Relaxed structures: amorphous Ge6Se74Te20

A learned potential made each cell by melting and quenching, and DFT then relaxed it at 0 K.

A cell of the glass, with its volume free (Ge6Se74Te20), relaxed in r2SCAN+rVV10:
100
Lattice="14.6612 0 0 0 14.6612 0 0 0 14.6612" pbc="T T T"
Se 1.128 4.951 0.155
Se 6.745 2.383 0.35
Se 13.306 2.003 0.371
Se 10.275 8.963 0.368
Se 9.801 0.257 0.811
Te 8.051 5.913 0.938
Se 1.338 9.606 0.877
Se 0.03 11.597 1.113
Se 11.618 13.609 1.464
Se 14.378 8.036 1.571
Se 3.417 2.727 1.657
Se 5.733 8.402 1.747
Se 7.966 11.847 1.715
Se 4.138 11.968 1.677
Te 9.984 2.472 2.137
Ge 5.993 10.593 2.321
Se 14.384 4.14 2.353
Se 7.477 2.258 2.644
Te 9.606 10.212 2.645
Te 1.393 2.045 2.765
Te 5.038 13.996 2.909
Te 11.536 7.186 3.306
Se 0.474 12.333 3.273
Se 5.338 4.892 3.355
Te 9.217 5.658 3.478
Se 3.629 6.443 3.612
Se 11.173 13.031 3.7
Se 12.891 3.554 4.268
Te 13.558 10.614 4.388
Se 12.172 0.378 4.664
Te 3.019 9.764 4.755
Se 6.051 10.697 4.768
Se 0.713 8.75 4.9
Se 6.552 5.702 5.253
Te 12.933 5.839 5.333
Se 5.177 12.867 5.255
Se 1.731 2.169 5.395
Se 2.552 5.38 5.455
Se 1.254 14.554 5.662
Te 10.031 2.778 6.124
Se 9.928 9.406 6.22
Te 5.9 2.426 6.287
Se 13.643 14.403 6.363
Se 7.768 14.469 6.691
Te 4.653 4.861 6.969
Se 2.956 11.124 6.971
Se 13.165 10.263 7.074
Se 9.167 4.941 7.225
Se 7.88 9.213 7.22
Se 11.09 11.262 7.292
Se 4.22 0.824 7.424
Se 9.431 1.058 7.866
Se 0.049 7.039 8.147
Te 14.194 4.496 8.241
Se 3.924 7.839 8.262
Ge 6.062 14.341 8.419
Se 2.225 9.491 8.487
Se 1.974 3.768 8.602
Se 5.685 12.053 8.832
Se 10.838 5.296 8.865
Se 0.596 12.462 9.042
Se 11.952 14.141 9.305
Se 12.98 1.607 9.372
Se 1.941 14.296 9.376
Te 8.486 8.077 9.488
Te 12.991 8.292 9.549
Se 7.287 4.417 9.803
Se 7.789 11.88 9.917
Se 6.685 0.812 10.424
Se 4.789 7.371 10.385
Se 13.424 12.799 10.537
Ge 9.511 4.462 10.699
Se 2.465 4.753 10.724
Se 6.476 9.024 10.662
Se 3.399 13.828 11.295
Se 14.37 9.338 11.424
Se 9.846 2.249 11.484
Ge 12.215 2.228 11.552
Ge 7.49 13.567 11.595
Se 3.253 10.13 11.787
Se 6.412 3.901 11.915
Te 10.371 11.289 11.859
Se 3.223 2.969 12.015
Se 13.126 4.329 12.091
Se 1.287 1.674 12.433
Se 9.914 6.109 12.351
Se 9.723 13.659 12.488
Te 2.075 12.213 12.652
Se 6.394 6.034 13.03
Se 12.966 0.561 13.128
Se 12.739 9.174 13.158
Se 8.89 9.857 13.408
Se 6.131 13.05 13.493
Ge 0.041 3.329 13.598
Te 2.856 7.313 13.847
Se 4.458 9.377 13.755
Se 13.568 7.186 14.199
Se 9.887 4.64 14.29
Te 5.055 0.59 14.356
Se 4.637 5.634 14.549

A cell of the glass, with its volume free (Ge6Se74Te20), relaxed in r2SCAN+rVV10:
100
Lattice="14.6675 0 0 0 14.6675 0 0 0 14.6675" pbc="T T T"
Te 8.47 5.754 0.144
Te 11.765 8.984 0.407
Se 3.742 4.167 0.54
Se 6.247 11.039 0.586
Se 13.737 2.422 0.672
Se 10.305 0.776 0.92
Se 5.627 7.728 1.066
Te 2.637 12.659 1.065
Se 5.607 3.104 1.374
Te 8.543 10.383 1.465
Se 14.205 9.218 1.636
Te 1.724 0.409 2.043
Se 8.673 4.13 2.164
Se 3.832 6.694 2.27
Se 11.018 4.389 2.505
Se 13.955 5.649 2.638
Se 7.639 14.662 2.551
Se 1.397 4.684 2.963
Se 4.497 2.044 3.181
Se 3.88 11.84 3.172
Se 11.097 13.185 3.177
Se 13.922 7.839 3.514
Se 2.439 10.047 3.653
Se 13.552 1.454 3.909
Te 11.76 10.743 3.904
Se 7.875 11.061 3.981
Ge 8.866 13.168 4
Se 3.783 8.216 4.142
Se 7.186 7.706 4.175
Se 14.237 11.601 4.241
Ge 6.422 1.107 4.258
Se 9.484 7.113 4.399
Se 2.259 14.632 4.627
Se 11.285 4.114 4.808
Se 11.447 1.783 4.983
Se 1.491 3.9 5.217
Se 7.89 2.692 5.303
Ge 0.104 0.24 5.535
Se 5.229 4.58 5.651
Se 5.521 14.243 5.808
Se 6.236 6.672 6.089
Se 11.057 10.591 6.196
Se 13.816 12.824 6.192
Se 9.41 13.895 6.216
Se 3 5.312 6.27
Se 5.087 10.433 6.605
Te 9.93 7.586 6.844
Se 1.063 7.871 6.925
Se 13.419 7.488 7.183
Ge 7.396 14.6 7.244
Te 7.428 10.916 7.388
Se 7.386 2.28 7.609
Se 8.874 5.293 7.564
Se 0.073 1.373 7.664
Se 12.468 3.953 7.999
Se 1.771 11.227 7.973
Se 3.972 11.882 8.178
Se 3.71 1.729 8.458
Se 1.83 0.313 8.776
Se 13.491 5.86 8.905
Se 1.684 9.008 8.882
Se 10.36 4.063 8.961
Se 10.746 0.417 9.116
Te 5.022 6.538 9.228
Se 11.845 13.069 9.177
Se 3.061 3.794 9.302
Se 11.66 9.661 9.253
Se 6.906 13.501 9.278
Se 7.689 9.306 9.494
Se 10.17 11.41 9.771
Se 5.502 8.86 10.15
Se 6.798 5.112 10.371
Te 6.76 1.126 10.637
Se 10.907 1.156 11.363
Se 2.211 6.493 11.428
Te 12.832 8.813 11.363
Te 14.499 11.049 11.415
Se 10.433 6.572 11.501
Se 5.534 11.755 11.657
Te 2.963 11.157 11.892
Te 3.168 4.002 11.997
Ge 8.751 0.591 12.234
Te 8.368 7.815 12.287
Te 3.759 0.566 12.566
Te 5.801 4.7 12.739
Te 9.888 4.265 12.799
Se 13.438 5.22 12.805
Se 8.793 12.989 12.917
Se 14.531 3.178 13.28
Te 0.621 6.915 13.385
Se 9.485 9.766 13.438
Se 4.588 7.709 13.646
Ge 6.515 12.691 13.571
Se 1.572 0.116 13.769
Se 14.27 11.663 13.92
Te 2.806 9.575 14.143
Se 8.714 1.997 14.204
Se 5.409 0.039 14.429
Se 12.037 11.503 14.543
Se 12.371 0.619 14.594

A cell of the glass, with its volume free (Ge6Se74Te20), relaxed in r2SCAN+rVV10:
100
Lattice="14.646 0 0 0 14.646 0 0 0 14.646" pbc="T T T"
Te 0.108 13.105 0.04
Se 10.296 11.952 0.198
Se 12.151 4.53 0.611
Se 3.7 7.566 0.641
Se 1.065 2.816 0.657
Se 11.455 8.416 0.735
Te 8.014 2.599 0.945
Se 2.743 9.745 1.033
Se 5.788 8.351 1.271
Te 0.258 9.341 1.37
Se 13.913 0.728 1.574
Se 4.27 4.266 1.678
Se 9.038 10.864 1.718
Se 8.208 6.51 1.883
Te 10.282 1.267 1.964
Se 6.376 13.811 2.088
Se 0.927 12.012 2.195
Te 3.895 13.112 2.371
Se 6.341 1.485 2.566
Ge 11.641 7.354 2.841
Se 11.859 13.225 2.793
Se 9.993 5.703 3.191
Se 13.643 6.122 3.216
Se 3.469 5.702 3.479
Ge 14.479 0.881 3.841
Se 6.148 10.789 3.976
Te 10.172 12.002 4.032
Se 2.195 1.326 4.108
Se 1.202 9.191 4.065
Se 7.221 3.929 4.369
Te 10.987 2.16 4.479
Se 13.429 2.911 4.516
Se 11.955 9.054 4.487
Se 7.813 9.329 4.646
Ge 14.046 7.867 4.746
Se 13.971 13.499 5.048
Se 8.613 13.969 4.957
Te 3.719 13.507 5.121
Te 6.888 6.456 5.222
Se 3.821 4.292 5.324
Se 1.935 3.01 5.81
Se 7.933 2.609 6.124
Se 5.352 11.595 6.081
Se 10.906 6.363 6.609
Se 14.264 6.915 6.89
Se 0.817 13.625 6.925
Te 5.863 1.294 7.043
Se 2.104 9.858 6.987
Te 9.586 10.137 6.984
Se 11.719 14.131 6.952
Se 8.555 6.406 7.124
Se 3.48 7.991 7.153
Te 8.071 13.099 7.275
Se 13.161 10.859 7.419
Se 11.486 4.261 7.453
Ge 14.64 9.019 7.913
Ge 13.669 14.293 8.383
Se 7.702 9.309 8.557
Se 4.703 13.448 8.651
Se 10.013 14.165 8.658
Se 11.392 10.241 8.87
Se 13.927 1.948 9.023
Se 5.545 2.613 9.153
Se 4.638 8.367 9.247
Se 5.67 6.274 9.445
Te 2.628 3.839 9.563
Te 8.543 3.75 9.622
Se 2.588 13.122 9.561
Se 11.015 4.609 9.718
Se 7.113 11.125 9.856
Se 2.433 10.809 9.967
Se 14.253 8.63 10.217
Se 13.677 12.895 10.341
Se 0.6 5.071 10.683
Se 1.415 7.273 10.8
Se 5.67 0.299 10.921
Te 0.817 1.494 11.027
Te 4.41 5.057 11.304
Se 10.114 9.294 11.7
Se 8.55 10.959 11.867
Se 8.733 2.947 12.039
Se 9.727 14.041 11.972
Se 13.578 14.588 11.981
Se 10.649 1.555 12.075
Se 11.911 6.645 12.057
Te 9.004 6.945 12.266
Se 6.534 7.996 12.282
Se 5.551 12.933 12.302
Te 2.659 10.365 12.579
Se 5.825 1.647 12.951
Te 3.172 13.451 13.087
Se 0.233 10.85 13.18
Te 13.838 3.41 13.71
Se 3.683 1.303 13.797
Se 6.591 9.563 14.023
Se 8.832 13.723 14.121
Ge 12.651 6.677 14.269
Se 0.338 7.148 14.428
Se 8.435 5.339 14.529
Se 2.752 4.491 14.605

A cell of the glass, with its volume free (Ge6Se74Te20), relaxed in r2SCAN+rVV10:
100
Lattice="14.8138 0 0 0 14.8138 0 0 0 14.8138" pbc="T T T"
Se 10.417 11.417 0.298
Se 0.767 1.936 0.782
Se 1.619 13.026 0.874
Se 9.267 2.631 0.97
Se 5.036 10.175 1.05
Te 12.262 8.056 1.174
Se 4.372 1.016 1.586
Te 12.139 3.832 1.584
Se 14.403 9.327 1.602
Se 12.379 13.68 1.591
Se 14.154 5.468 1.749
Ge 2.071 0.298 1.923
Se 7.433 5.228 2.017
Se 6.58 8.778 2.041
Se 10.583 9.803 1.983
Te 7.213 12.981 1.962
Se 5.5 6.59 2.453
Se 13.805 12.208 2.845
Se 9.089 14.544 2.786
Se 2.72 7.72 2.885
Te 3.61 4.001 2.967
Se 13.161 2.188 3.42
Te 5.34 0.647 3.935
Se 14.302 9.093 3.978
Te 8.135 11.053 4.123
Se 1.485 0.557 4.228
Se 2.211 5.779 4.183
Te 8.285 5.125 4.397
Te 1.942 9.549 4.55
Se 9.562 7.342 4.602
Se 11.808 6.645 4.749
Se 5.08 3.051 4.921
Te 9.753 13.166 4.894
Se 14.129 3.486 5.09
Te 13.616 13.386 5.11
Se 10.461 1.564 5.235
Se 2.88 13.733 5.219
Se 6.187 11.414 5.851
Se 8.3 2.21 5.953
Se 12.067 11.557 6.156
Se 6.464 7.588 6.339
Se 4.133 8.13 6.365
Se 2.249 3.376 6.46
Se 7.159 0.272 6.592
Te 1.188 12.189 6.604
Se 12.705 3.586 7.035
Se 12.298 6.782 7.037
Se 11.894 1.404 7.109
Se 14.002 8.424 7.191
Ge 7.028 9.68 7.299
Se 9.389 9.712 7.544
Se 3.664 11.909 7.668
Te 1.648 5.311 7.868
Se 13.114 10.444 7.982
Te 0.793 1.348 8.238
Ge 3.887 9.636 8.267
Se 9.201 4.862 8.508
Se 6.885 0.842 8.908
Se 3.345 1.529 8.899
Te 6.744 5.165 9.008
Se 9.476 11.466 9.144
Se 1.873 9.08 9.415
Se 5.956 9.706 9.423
Se 6.012 13.52 9.47
Se 1.187 4.104 10.044
Se 14.662 0.115 10.275
Se 9.666 6.479 10.285
Se 11.919 6.793 10.498
Se 10.621 10.491 10.934
Se 3.725 0.63 11.012
Te 6.351 3.373 11.058
Se 0.441 5.931 11.252
Te 9.205 0.526 11.491
Se 14.253 11.914 11.527
Te 7.271 12.628 11.514
Ge 2.62 8.698 11.646
Se 3.959 6.763 11.66
Se 13.881 9.586 11.692
Se 10.594 2.676 11.905
Se 14.361 1.654 12.036
Se 9.247 9.208 12.317
Se 3.873 10.657 12.311
Te 12.782 5.351 12.522
Se 3.344 2.42 12.577
Se 12.513 13.049 12.645
Se 0.683 8.64 13.097
Se 7.136 4.445 13.22
Se 5.778 13.585 13.313
Ge 1.474 1.218 13.434
Se 5.564 9.661 13.538
Se 2.371 13.797 13.59
Ge 9.392 3.701 13.682
Se 9.587 14.326 13.79
Se 8.478 10.713 13.981
Se 10.622 5.711 14.067
Te 4.187 6.681 14.226
Se 13.344 14.414 14.392
Se 0.447 5.364 14.477
Te 7.419 0.454 14.739
Se 2.741 4.618 14.761

A cell of the glass, with its volume free (Ge6Se74Te20), relaxed in r2SCAN+rVV10:
100
Lattice="14.679 0 0 0 14.679 0 0 0 14.679" pbc="T T T"
Se 2.903 9.165 0.388
Se 8.733 11.842 0.399
Se 0.265 6.766 0.614
Se 0.325 2.113 0.836
Ge 4.731 10.575 0.809
Se 5.628 6.3 0.859
Te 7.032 0.201 1.121
Se 1.601 14.633 1.144
Se 6.284 2.628 1.197
Te 2.129 4.93 1.215
Ge 8.257 9.7 1.39
Se 12.939 1.633 1.745
Se 14.515 13.323 1.737
Se 3.94 12.618 1.752
Se 9.825 3.536 1.901
Se 11.925 4.604 1.855
Se 10.248 12.789 2.003
Se 4.103 2.358 2.132
Se 0.08 8.278 2.336
Te 11.065 7.006 2.413
Se 6.136 9.581 2.448
Se 3.956 6.307 2.503
Te 2.204 11.51 3.314
Se 0.888 4.353 3.489
Se 9.4 9.478 3.477
Se 13.058 7.529 3.872
Ge 9.118 11.813 3.874
Se 6.832 12.453 3.864
Se 7.509 5.799 4.034
Se 13.406 1.673 4.086
Se 4.48 2.674 4.408
Se 7.334 14.673 4.567
Te 11.608 14.326 4.726
Se 1.653 6.169 4.773
Se 3.6 10.045 4.801
Se 13.291 10.939 5.186
Te 4.596 0.211 5.277
Te 8.494 3.827 5.389
Se 6.012 6.88 5.438
Te 12.523 4.23 5.504
Se 13.821 13.17 5.489
Se 10.108 12.334 5.904
Se 2.004 0.653 6.063
Se 7.331 8.639 6.407
Se 10.72 1.12 6.727
Se 2.75 5.207 6.661
Te 11.439 6.394 6.879
Se 0.116 7.871 6.891
Te 4.307 11.535 6.882
Se 14.07 2.957 7.027
Se 12.269 10.197 7.19
Se 9.22 5.091 7.406
Se 1.777 11.795 7.448
Se 5.082 1.071 7.722
Se 7.349 0.847 8.043
Se 1.749 14.073 8.009
Te 7.727 12.981 8.216
Te 12.627 1.209 8.348
Ge 1.416 6.422 8.251
Se 14.026 9.476 8.545
Se 6.906 8.756 8.679
Te 4.861 5.904 9.379
Se 14.38 5.485 9.644
Se 2.915 7.49 9.768
Se 8.824 7.714 9.793
Te 4.263 12.072 10.001
Se 0.488 1.656 10.057
Se 4.05 3.622 10.116
Se 11.261 4.195 10.093
Se 7.579 4.223 10.405
Se 13.175 11.982 10.484
Se 6.749 12.425 10.492
Se 10.254 14.101 10.474
Se 9.537 2.855 10.91
Se 10.847 11.803 10.887
Te 0.935 3.816 11.23
Se 3.582 14.28 11.236
Te 11.478 8.6 11.255
Se 8.04 6.266 11.45
Te 1.117 13.884 11.738
Se 12.031 5.265 12.039
Te 11.629 0.799 12.136
Se 6.509 1.353 12.114
Se 13.908 8.462 12.091
Se 5.564 8.784 12.351
Ge 13.992 10.825 12.47
Te 4.85 3.41 12.674
Se 1.51 11.524 12.895
Se 13.562 3.793 12.993
Se 2.926 5.936 13.101
Se 2.886 2.11 13.392
Se 6.01 10.855 13.47
Se 5.745 14.426 13.604
Ge 4.285 7.587 13.98
Se 9.956 0.887 14.112
Te 11.225 8.104 14.126
Se 9.292 3.152 14.317
Se 12.467 11.239 14.254
Se 13.141 13.466 14.441
Se 8.708 7.852 14.605

A cell of the glass, with its volume free (Ge6Se74Te20), relaxed in r2SCAN+rVV10:
100
Lattice="14.6609 0 0 0 14.6609 0 0 0 14.6609" pbc="T T T"
Se 0.028 9.229 0.28
Se 10.92 7.485 0.57
Se 0.621 14.017 0.562
Se 8.536 3.296 0.713
Se 8.817 8.501 0.702
Se 8.759 12.334 0.684
Se 8.536 0.055 0.859
Se 5.954 9.912 0.908
Se 2.164 5.482 1.405
Se 2.654 7.765 1.424
Te 10.997 3.41 1.505
Se 12.532 11.982 1.506
Se 14.461 5.32 1.642
Se 3.063 12.285 1.697
Ge 6.954 11.649 2.172
Se 10.709 10.89 2.526
Se 3.194 2.025 2.622
Te 11.094 5.925 2.619
Se 5.381 6.68 2.623
Se 7.334 3.398 2.703
Se 5.684 13.575 2.692
Se 13.778 1.829 2.789
Te 1.384 0.362 2.892
Se 7.67 5.838 2.862
Te 1.324 10.897 2.911
Se 7.758 0.092 3.072
Se 14.424 3.913 3.553
Se 2.474 8.769 3.644
Se 11.767 9.176 3.842
Se 4.289 5.267 4.101
Se 7.793 10.496 4.106
Se 13.649 13.268 4.891
Se 10.712 1.231 5.047
Se 4.888 1.377 5.002
Se 7.966 6.338 5.106
Se 7.559 12.194 5.703
Se 0.959 1.683 5.807
Se 10.897 9.924 5.939
Se 3.455 12.145 5.92
Se 10.632 5.009 5.999
Te 9.124 2.907 6.086
Se 0.082 9.935 6.235
Se 14.271 5.317 6.43
Te 5.47 5.265 6.457
Se 5.424 9.038 6.524
Ge 3.17 2.001 6.568
Se 6.543 0.697 6.742
Ge 5.508 11.43 6.712
Te 0.18 13.962 6.872
Se 11.02 14.372 6.85
Se 12.52 3.983 7.134
Se 3.092 4.327 7.063
Se 11.978 8.145 7.109
Te 2.411 9.771 7.08
Se 7.537 8.626 7.508
Te 13.486 11.417 8.028
Se 12.675 0.442 8.224
Se 3.557 0.742 8.568
Se 5.672 1.757 8.637
Se 2.23 7.217 8.575
Se 9.749 11.472 8.611
Te 14.537 6.56 8.699
Se 5.845 11.853 9.046
Se 10.728 7.657 9.053
Ge 7.675 10.381 9.133
Se 9.387 3.913 9.363
Se 5.55 6.487 9.371
Se 2.286 12.125 9.786
Se 8.712 0.072 9.873
Te 0.246 10.597 10.205
Se 2.689 3.87 10.525
Se 0.688 0.863 10.569
Se 11.851 8.864 10.761
Ge 10.269 10.676 10.8
Ge 8.871 2.186 10.921
Te 8.976 5.65 11.204
Te 4.689 5.327 11.347
Se 8.186 9.66 11.333
Se 3.302 9.534 11.413
Te 12.275 3.325 11.679
Te 2.292 13.815 11.686
Se 13.454 0.186 11.816
Se 0.482 7.058 11.846
Se 6.842 2.91 12.024
Se 5.627 0.855 12.122
Te 8.48 13.551 12.117
Se 10.821 12.484 12.234
Se 11.348 5.567 12.327
Se 10.413 1.944 12.739
Te 3.033 7.413 12.745
Se 1.988 3.953 12.779
Se 5.994 7.768 12.818
Te 3.072 11.062 13.726
Se 2.293 1.83 13.76
Se 5.566 11.406 13.774
Se 13.971 7.248 13.859
Te 13.671 1.194 14.189
Se 7.575 6.723 14.166
Se 13.106 10.888 14.188
Te 4.686 1.249 14.504
